Relaxed structures from a DFT study of the asymmetric 24.7° tilt grain boundary about [110], (-6 6 5)/(-7 7 1) in CsCl-type RuAl

They can include metastable forms and reference structures, such as a clean host or a free molecule. Learned potentials proposed many of the starting structures, and made any amorphous part.

A form of the boundary (160 Al and 160 Ru atoms), relaxed in r2SCAN:
320
Lattice="4.2186 0 0.0009 2.1093 20.881 0.0115 2.1014 -2.4085 48.8658" pbc="T T T"
Al 5.273 19.049 0.15
Ru 1.054 6.776 0.298
Al 3.164 15.399 0.458
Ru 3.164 3.123 0.607
Al 5.273 11.734 0.752
Ru 3.164 20.348 0.905
Al 3.163 8.068 1.061
Ru 5.272 16.686 1.218
Al 1.054 4.413 1.362
Ru 3.163 13.031 1.501
Al 3.163 0.758 1.667
Ru 1.054 9.363 1.81
Al 3.163 17.982 1.962
Ru 3.163 5.7 2.119
Al 5.272 14.322 2.278
Ru 1.054 2.051 2.427
Al 3.163 10.657 2.558
Ru 5.272 19.273 2.722
Al 1.053 6.994 2.864
Ru 3.163 15.62 3.034
Al 3.163 3.341 3.185
Ru 5.272 11.947 3.313
Al 3.163 20.567 3.474
Ru 3.162 8.287 3.622
Al 5.272 16.907 3.798
Ru 1.053 4.631 3.944
Al 3.163 13.244 4.043
Ru 3.163 0.976 4.241
Al 5.271 9.578 4.374
Ru 3.163 18.199 4.532
Al 3.162 5.925 4.685
Ru 5.272 14.542 4.852
Al 1.053 2.274 5.002
Ru 3.162 10.87 5.116
Al 5.272 19.481 5.289
Ru 1.053 7.212 5.432
Al 3.163 15.851 5.633
Ru 3.162 3.571 5.764
Al 5.271 12.154 5.869
Ru 1.053 -0.092 6.043
Al 3.162 8.505 6.194
Ru 5.272 17.112 6.38
Al 1.053 4.866 6.543
Ru 3.162 13.461 6.58
Al 3.162 1.211 6.807
Ru 5.272 9.792 6.937
Al 3.163 18.397 7.087
Ru 3.162 6.147 7.254
Al 5.272 14.758 7.477
Ru 1.053 2.52 7.571
Al 3.163 11.075 7.677
Ru 5.272 19.72 7.835
Al 5.271 7.428 7.991
Ru 3.163 16.043 8.242
Al 3.162 3.825 8.382
Ru 5.272 12.324 8.433
Al 1.053 0.17 8.608
Ru 3.161 8.74 8.773
Al 3.163 13.616 8.999
Al 5.272 17.316 8.973
Ru 1.053 5.088 9.146
Ru 3.162 1.471 9.364
Al 5.271 9.989 9.528
Ru 3.163 18.691 9.608
Al 3.162 6.372 9.804
Al 1.053 2.798 10.179
Ru 5.272 14.88 10.172
Ru 3.161 11.233 10.361
Al 5.272 20.013 10.356
Ru 5.271 7.665 10.538
Al 5.269 12.418 10.888
Al 3.163 16.452 10.899
Ru 3.162 4.038 11.05
Ru 1.052 0.509 11.241
Al 3.162 8.918 11.372
Ru 3.159 13.887 11.444
Ru 5.272 17.727 11.555
Al 3.161 1.761 11.81
Al 5.271 5.197 11.804
Al 3.163 19.106 11.953
Ru 3.162 6.51 12.374
Ru 5.27 10.362 12.471
Al 5.271 7.765 12.884
Ru 3.164 11.847 12.958
Ru 1.054 2.751 13.331
Al 5.273 13.446 13.294
Ru 3.164 14.937 13.524
Al 5.274 16.322 13.639
Ru 1.056 -0.124 13.809
Ru 3.165 17.615 13.763
Al 5.274 19.164 13.832
Al 3.163 4.306 13.963
Al 3.165 1.269 14.239
Ru 5.273 5.747 14.359
Al 3.164 7.24 14.76
Ru 5.275 8.807 14.959
Al 3.165 10.196 14.963
Ru 5.274 11.614 14.97
Al 3.165 13.115 15.35
Ru 5.275 14.606 15.488
Al 3.165 16.122 15.816
Ru 5.274 17.584 15.845
Al 3.164 19.058 15.886
Ru 3.164 -0.372 16.028
Al 1.055 1.141 16.097
Ru 3.165 2.677 16.173
Al 5.274 4.089 16.303
Ru 3.165 5.49 16.52
Al 5.274 6.97 16.734
Ru 3.165 8.515 16.928
Al 5.274 10.04 17.14
Ru 3.165 11.458 17.225
Al 5.274 12.912 17.394
Ru 3.165 14.387 17.599
Al 5.275 15.88 17.755
Ru 3.166 17.4 17.933
Al 5.275 18.872 18.034
Ru 1.056 -0.538 18.119
Al 3.165 0.954 18.218
Ru 5.274 2.418 18.312
Al 3.165 3.868 18.526
Ru 5.274 5.331 18.666
Al 3.165 6.795 18.813
Ru 5.275 8.28 19.008
Al 3.165 9.774 19.188
Ru 5.275 11.255 19.358
Al 3.165 12.708 19.516
Ru 5.275 14.192 19.676
Al 3.165 15.67 19.827
Ru 5.274 17.165 19.98
Al 3.165 18.673 20.122
Ru 3.165 -0.738 20.237
Al 1.056 0.742 20.333
Ru 3.165 2.192 20.48
Al 5.274 3.649 20.621
Ru 3.165 5.135 20.787
Al 5.275 6.601 20.939
Ru 3.166 8.075 21.109
Al 5.275 9.555 21.275
Ru 3.165 11.03 21.455
Al 5.274 12.51 21.618
Ru 3.165 13.987 21.77
Al 5.275 15.464 21.917
Ru 3.165 16.95 22.056
Al 5.274 18.439 22.2
Ru 1.056 -0.958 22.334
Al 3.165 0.514 22.472
Ru 5.274 1.978 22.602
Al 3.165 3.447 22.744
Ru 5.275 4.922 22.891
Al 3.166 6.398 23.059
Ru 5.275 7.875 23.211
Al 3.166 9.351 23.383
Ru 5.275 10.824 23.55
Al 3.166 12.305 23.713
Ru 5.275 13.782 23.867
Al 3.165 15.258 24.016
Ru 5.275 16.735 24.152
Al 3.165 18.211 24.289
Ru 3.165 -1.191 24.433
Al 5.275 0.287 24.578
Ru 3.165 1.764 24.715
Al 5.275 3.24 24.851
Ru 3.165 4.716 25
Al 5.274 6.194 25.153
Ru 3.165 7.674 25.316
Al 5.274 9.148 25.484
Ru 3.165 10.624 25.655
Al 5.274 12.1 25.808
Ru 3.165 13.576 25.976
Al 5.275 15.052 26.122
Ru 3.166 16.52 26.265
Al 5.275 17.984 26.395
Ru 7.384 19.457 26.532
Al 3.165 0.06 26.667
Ru 5.275 1.548 26.811
Al 3.165 3.034 26.95
Ru 5.275 4.512 27.097
Al 3.165 5.989 27.249
Ru 5.275 7.469 27.412
Al 3.165 8.943 27.592
Ru 5.274 10.424 27.758
Al 3.165 11.897 27.928
Ru 5.275 13.363 28.08
Al 3.166 14.85 28.245
Ru 5.275 16.306 28.387
Al 3.166 17.757 28.532
Ru 5.275 19.237 28.629
Al 5.275 -0.175 28.745
Ru 3.166 1.333 28.887
Al 5.275 2.828 29.039
Ru 3.165 4.306 29.191
Al 5.274 5.791 29.351
Ru 3.165 7.243 29.508
Al 5.274 8.724 29.679
Ru 3.165 10.218 29.858
Al 5.275 11.703 30.054
Ru 3.166 13.167 30.201
Al 5.275 14.63 30.341
Ru 3.166 16.08 30.555
Al 5.275 17.545 30.648
Ru 7.384 19.037 30.748
Al 3.165 -0.374 30.832
Ru 5.274 1.099 30.934
Al 3.165 2.618 31.111
Ru 5.275 4.112 31.268
Al 3.166 5.587 31.473
Ru 5.275 7.04 31.642
Al 3.166 8.459 31.726
Ru 5.275 9.983 31.938
Al 3.166 11.529 32.133
Ru 5.275 13.008 32.346
Al 3.166 14.409 32.563
Ru 5.275 15.821 32.693
Al 7.385 17.357 32.769
Ru 5.276 18.87 32.838
Al 5.275 -0.559 32.981
Ru 3.166 0.915 33.022
Al 5.275 2.376 33.05
Ru 3.165 3.893 33.379
Al 5.275 5.384 33.517
Ru 3.165 6.884 33.896
Al 5.275 8.302 33.904
Ru 3.165 9.691 33.908
Al 5.276 11.258 34.106
Ru 3.167 12.752 34.508
Al 5.275 17.229 34.627
Al 5.277 14.192 34.903
Al 3.166 -0.665 35.035
Ru 5.275 0.883 35.104
Ru 7.384 18.622 35.058
Al 3.166 2.177 35.228
Ru 5.275 3.562 35.343
Ru 7.386 15.747 35.536
Al 3.167 5.052 35.572
Ru 5.276 6.651 35.909
Al 3.169 10.733 35.983
Ru 3.169 8.136 36.395
Ru 5.278 11.988 36.493
Al 5.277 -0.608 36.914
Al 3.169 13.302 37.062
Al 5.279 16.737 37.057
Ru 3.167 0.772 37.311
Ru 5.281 4.611 37.423
Al 5.278 9.581 37.495
Ru 7.388 17.99 37.626
Ru 5.278 14.461 37.817
Al 5.277 2.046 37.968
Al 3.171 6.081 37.978
Ru 3.169 10.833 38.328
Al 3.168 -1.515 38.511
Ru 5.279 7.265 38.506
Ru 3.168 3.618 38.694
Al 7.387 15.701 38.687
Al 5.278 12.127 39.062
Ru 5.277 -0.193 39.259
Al 3.169 8.51 39.339
Ru 5.278 17.028 39.503
Ru 7.387 13.41 39.721
Al 3.168 1.182 39.893
Al 5.277 4.882 39.868
Ru 5.279 9.758 40.094
Al 7.387 18.328 40.259
Ru 3.168 6.174 40.434
Al 5.278 14.673 40.485
Ru 5.277 2.456 40.625
Al 3.169 11.07 40.876
Ru 3.168 -1.222 41.032
Al 5.277 7.423 41.19
Ru 7.387 15.979 41.296
Al 3.168 3.741 41.389
Ru 5.278 12.352 41.613
Al 5.277 0.102 41.78
Ru 3.168 8.707 41.929
Al 5.278 17.288 42.06
Ru 5.278 5.037 42.286
Al 7.387 13.633 42.324
Ru 3.168 1.387 42.487
Al 5.277 9.994 42.672
Ru 7.387 18.59 42.824
Al 3.169 6.344 42.997
Ru 5.277 14.927 43.102
Al 5.277 2.648 43.233
Ru 7.387 11.286 43.435
Al 3.168 -0.982 43.578
Ru 5.278 7.629 43.751
Al 7.387 16.224 43.865
Ru 3.168 3.957 44.015
Al 5.278 12.573 44.181
Ru 5.277 0.3 44.335
Al 3.169 8.92 44.492
Ru 5.277 17.522 44.626
Al 5.277 5.255 44.824
Ru 7.387 13.867 44.922
Al 3.168 1.591 45.069
Ru 5.278 10.211 45.244
Al 5.277 -2.068 45.392
Ru 3.168 6.551 45.554
Al 5.277 15.158 45.682
Ru 5.277 2.878 45.833
Al 7.387 11.504 46.003
Ru 3.168 -0.774 46.144
Al 5.277 7.841 46.308
Ru 7.386 16.447 46.44
Al 3.167 4.177 46.589
Ru 5.277 12.798 46.748
Al 5.277 0.516 46.905
Ru 7.386 9.135 47.056
Al 5.277 17.741 47.2
Ru 5.276 5.468 47.366
Al 7.386 14.086 47.504
Ru 3.167 1.812 47.648
Al 5.277 10.43 47.806
Ru 5.276 -1.849 47.961
Al 3.167 6.765 48.115
Ru 5.276 15.376 48.259
Al 5.276 3.099 48.409
Ru 7.386 11.723 48.569
Al 3.167 -0.551 48.717
Ru 5.265 8.032 48.866

A form of the boundary (160 Al and 160 Ru atoms), relaxed in r2SCAN:
320
Lattice="4.2186 0 0.0007 2.1093 20.881 0.0108 2.1004 -2.5536 48.9284" pbc="T T T"
Al 5.273 19.051 0.145
Ru 1.054 6.775 0.307
Al 3.164 15.399 0.448
Ru 3.164 3.122 0.613
Al 5.273 11.734 0.749
Ru 3.164 20.348 0.906
Al 3.163 8.069 1.066
Ru 5.272 16.688 1.21
Al 1.054 4.412 1.37
Ru 3.163 13.031 1.496
Al 3.164 0.76 1.668
Ru 1.054 9.364 1.814
Al 3.163 17.983 1.958
Ru 3.164 5.701 2.127
Al 5.273 14.321 2.266
Ru 1.054 2.051 2.434
Al 3.163 10.658 2.56
Ru 5.272 19.276 2.72
Al 1.054 6.996 2.873
Ru 3.163 15.62 3.022
Al 3.164 3.343 3.191
Ru 5.273 11.947 3.309
Al 3.163 20.569 3.478
Ru 3.163 8.288 3.628
Al 5.273 16.91 3.786
Ru 1.054 4.634 3.953
Al 3.163 13.243 4.037
Ru 3.163 0.981 4.245
Al 5.272 9.578 4.381
Ru 3.163 18.202 4.529
Al 3.164 5.927 4.695
Ru 5.272 14.543 4.838
Al 1.054 2.278 5.011
Ru 3.163 10.87 5.119
Al 5.273 19.489 5.286
Ru 1.054 7.211 5.443
Al 3.163 15.852 5.608
Ru 3.164 3.573 5.774
Al 5.273 12.154 5.856
Ru 1.054 -0.085 6.05
Al 3.164 8.502 6.197
Ru 5.273 17.12 6.365
Al 1.054 4.861 6.555
Ru 3.164 13.47 6.573
Al 3.164 1.215 6.816
Ru 5.273 9.789 6.95
Al 3.164 18.413 7.083
Ru 3.164 6.138 7.267
Al 5.273 14.762 7.448
Ru 1.054 2.515 7.586
Al 3.163 11.082 7.684
Ru 5.273 19.728 7.837
Al 5.273 7.417 8.005
Ru 3.164 16.057 8.2
Al 3.163 3.814 8.398
Ru 5.273 12.345 8.395
Al 1.055 0.162 8.628
Ru 3.163 8.732 8.764
Al 5.273 17.333 8.949
Al 3.164 13.637 9.017
Ru 1.054 5.074 9.162
Ru 3.164 1.458 9.382
Al 5.272 10.001 9.554
Ru 3.164 18.675 9.611
Al 3.163 6.37 9.819
Ru 5.273 14.939 10.104
Al 1.054 2.773 10.201
Ru 3.163 11.257 10.291
Al 5.273 19.994 10.366
Ru 5.272 7.667 10.553
Al 5.271 12.472 10.848
Al 3.164 16.393 10.879
Ru 3.163 4.029 11.071
Ru 1.054 0.467 11.277
Al 3.163 8.948 11.348
Ru 3.161 13.871 11.49
Ru 5.273 17.683 11.541
Al 3.163 1.75 11.822
Al 5.272 5.192 11.818
Al 3.164 19.037 11.967
Ru 3.163 6.507 12.388
Ru 5.272 10.343 12.421
Al 3.163 11.687 12.834
Al 5.272 7.762 12.902
Ru 5.272 13.397 13.18
Ru 1.054 2.69 13.37
Al 5.273 16.18 13.561
Ru 3.164 14.742 13.668
Ru 3.164 17.467 13.744
Ru 1.055 -0.227 13.83
Al 5.273 19.058 13.852
Al 3.163 4.27 13.974
Al 3.164 1.178 14.238
Ru 5.273 5.716 14.369
Al 3.164 7.216 14.791
Ru 5.274 8.796 14.984
Ru 5.274 11.613 14.955
Al 3.165 10.135 15.064
Al 3.164 13.041 15.465
Ru 5.274 14.515 15.548
Ru 5.274 17.466 15.839
Al 3.164 16.041 15.86
Al 3.164 18.95 15.883
Ru 3.163 -0.463 16.034
Al 1.055 1.065 16.1
Ru 3.164 2.603 16.167
Al 5.273 4.023 16.294
Ru 3.164 5.433 16.527
Al 5.273 6.923 16.746
Ru 3.164 8.445 16.99
Al 5.273 9.955 17.198
Ru 3.164 11.384 17.284
Al 5.273 12.846 17.467
Ru 3.164 14.33 17.666
Al 5.274 15.823 17.818
Ru 3.164 17.328 17.958
Al 5.274 18.787 18.037
Ru 1.055 -0.615 18.122
Al 3.164 0.879 18.221
Ru 5.273 2.347 18.314
Al 3.164 3.795 18.525
Ru 5.273 5.259 18.673
Al 3.164 6.714 18.843
Ru 5.274 8.199 19.053
Al 3.164 9.702 19.242
Ru 5.273 11.185 19.406
Al 3.164 12.64 19.571
Ru 5.273 14.127 19.733
Al 3.164 15.615 19.881
Ru 5.273 17.104 20.02
Al 3.164 18.603 20.142
Ru 3.164 -0.812 20.248
Al 1.054 0.666 20.34
Ru 3.164 2.116 20.488
Al 5.273 3.573 20.63
Ru 3.164 5.054 20.803
Al 5.273 6.515 20.967
Ru 3.164 7.996 21.146
Al 5.273 9.485 21.314
Ru 3.164 10.961 21.502
Al 5.273 12.44 21.664
Ru 3.164 13.922 21.82
Al 5.273 15.403 21.962
Ru 3.164 16.888 22.1
Al 5.273 18.372 22.234
Ru 1.054 -1.032 22.355
Al 3.163 0.437 22.488
Ru 5.273 1.9 22.615
Al 3.164 3.367 22.76
Ru 5.273 4.839 22.91
Al 3.164 6.316 23.081
Ru 5.273 7.799 23.238
Al 3.164 9.278 23.418
Ru 5.273 10.755 23.592
Al 3.164 12.238 23.759
Ru 5.273 13.717 23.911
Al 3.164 15.195 24.061
Ru 5.273 16.668 24.197
Al 3.164 18.144 24.332
Ru 3.164 -1.265 24.465
Al 5.273 0.207 24.598
Ru 3.164 1.683 24.733
Al 5.273 3.157 24.868
Ru 3.163 4.635 25.018
Al 5.273 6.114 25.171
Ru 3.163 7.597 25.338
Al 5.273 9.074 25.512
Ru 3.163 10.553 25.691
Al 5.273 12.036 25.848
Ru 3.164 13.513 26.019
Al 5.273 14.985 26.17
Ru 3.164 16.451 26.315
Al 5.273 17.915 26.442
Ru 7.382 19.384 26.574
Al 3.164 -0.02 26.696
Ru 5.273 1.463 26.829
Al 3.163 2.948 26.967
Ru 5.273 4.43 27.109
Al 3.164 5.911 27.265
Ru 5.273 7.391 27.427
Al 3.164 8.866 27.615
Ru 5.273 10.356 27.784
Al 3.163 11.836 27.962
Ru 5.273 13.298 28.127
Al 3.164 14.779 28.3
Ru 5.273 16.236 28.441
Al 7.382 17.686 28.589
Ru 5.273 19.164 28.681
Al 5.273 -0.251 28.788
Ru 3.163 1.248 28.91
Al 5.273 2.737 29.048
Ru 3.163 4.224 29.196
Al 5.272 5.712 29.359
Ru 3.163 7.167 29.523
Al 5.272 8.65 29.687
Ru 3.163 10.153 29.876
Al 5.272 11.637 30.087
Ru 3.163 13.093 30.256
Al 5.273 14.557 30.404
Ru 3.164 16.005 30.615
Al 5.273 17.473 30.709
Ru 7.382 18.967 30.807
Al 3.163 -0.435 30.892
Ru 5.272 1.024 30.971
Al 3.163 2.528 31.111
Ru 5.272 4.022 31.264
Al 3.163 5.506 31.463
Ru 5.273 6.968 31.645
Al 3.163 8.396 31.732
Ru 5.273 9.906 31.939
Al 3.164 11.429 32.183
Ru 5.273 12.919 32.402
Al 3.164 14.329 32.636
Ru 5.273 15.749 32.763
Al 7.382 17.287 32.829
Ru 5.273 18.815 32.896
Al 5.273 -0.598 33.046
Ru 3.163 0.886 33.091
Al 5.272 2.311 33.07
Ru 3.163 3.837 33.381
Al 5.272 5.31 33.464
Al 5.272 8.217 33.866
Ru 3.163 9.556 33.946
Ru 3.162 6.739 33.974
Al 5.273 11.135 34.138
Ru 3.164 12.635 34.561
Al 5.273 17.174 34.691
Al 5.273 14.082 34.955
Al 3.163 -0.706 35.077
Ru 7.382 18.579 35.099
Ru 5.273 0.885 35.185
Ru 5.273 3.61 35.262
Al 3.163 2.171 35.369
Ru 7.383 15.661 35.559
Ru 3.165 4.954 35.749
Al 3.165 10.59 36.028
Al 5.274 6.665 36.095
Ru 3.165 8.008 36.508
Ru 5.274 11.844 36.541
Al 5.273 -0.685 36.963
Al 3.164 13.159 37.111
Al 5.273 16.602 37.107
Ru 3.163 0.669 37.389
Ru 5.276 4.481 37.439
Al 5.274 9.403 37.581
Ru 7.383 17.885 37.653
Ru 5.273 14.323 37.858
Al 5.272 1.959 38.05
Al 3.165 5.88 38.081
Ru 3.164 10.685 38.377
Al 3.163 -1.643 38.563
Ru 5.274 7.094 38.639
Al 7.382 15.579 38.728
Ru 3.163 3.413 38.825
Al 5.273 11.982 39.111
Ru 5.273 -0.324 39.318
Al 3.164 8.35 39.375
Ru 5.273 16.893 39.548
Ru 7.382 13.278 39.767
Al 5.272 4.715 39.913
Al 3.163 1.018 39.98
Ru 5.274 9.62 40.165
Al 7.382 18.19 40.301
Ru 3.164 6.007 40.534
Al 5.273 14.538 40.531
Ru 5.273 2.295 40.729
Al 3.164 10.935 40.924
Ru 3.163 -1.376 41.092
Al 5.273 7.269 41.245
Ru 7.382 15.837 41.344
Al 3.163 3.59 41.481
Ru 5.273 12.214 41.663
Al 5.273 -0.061 41.846
Ru 3.164 8.563 41.979
Al 5.273 17.136 42.113
Ru 5.273 4.882 42.356
Al 7.382 13.491 42.375
Ru 3.164 1.232 42.564
Al 5.273 9.85 42.733
Ru 7.382 18.436 42.879
Al 3.164 6.197 43.073
Ru 5.273 14.779 43.156
Al 5.273 2.5 43.322
Ru 7.382 11.141 43.487
Al 3.164 -1.137 43.643
Ru 5.274 7.482 43.81
Al 7.382 16.074 43.918
Ru 3.164 3.809 44.091
Al 5.273 12.425 44.234
Ru 5.273 0.149 44.4
Al 3.164 8.774 44.548
Ru 5.273 17.371 44.684
Al 5.274 5.109 44.892
Ru 7.382 13.718 44.976
Al 3.164 1.441 45.143
Ru 5.273 10.063 45.302
Al 5.273 -2.217 45.451
Ru 3.164 6.404 45.62
Al 5.273 15.009 45.738
Ru 5.273 2.732 45.907
Al 7.382 11.356 46.056
Ru 3.164 -0.924 46.21
Al 5.273 7.694 46.37
Ru 7.382 16.3 46.496
Al 3.164 4.031 46.663
Ru 5.273 12.65 46.802
Al 5.273 0.369 46.971
Ru 7.383 8.988 47.116
Al 5.273 17.592 47.262
Ru 5.273 5.321 47.434
Al 7.382 13.94 47.56
Ru 3.164 1.664 47.719
Al 5.273 10.283 47.864
Ru 5.272 -1.996 48.023
Al 3.164 6.617 48.181
Ru 5.273 15.23 48.316
Al 5.273 2.953 48.481
Ru 7.382 11.576 48.622
Al 3.163 -0.699 48.784
Ru 5.264 7.887 48.928
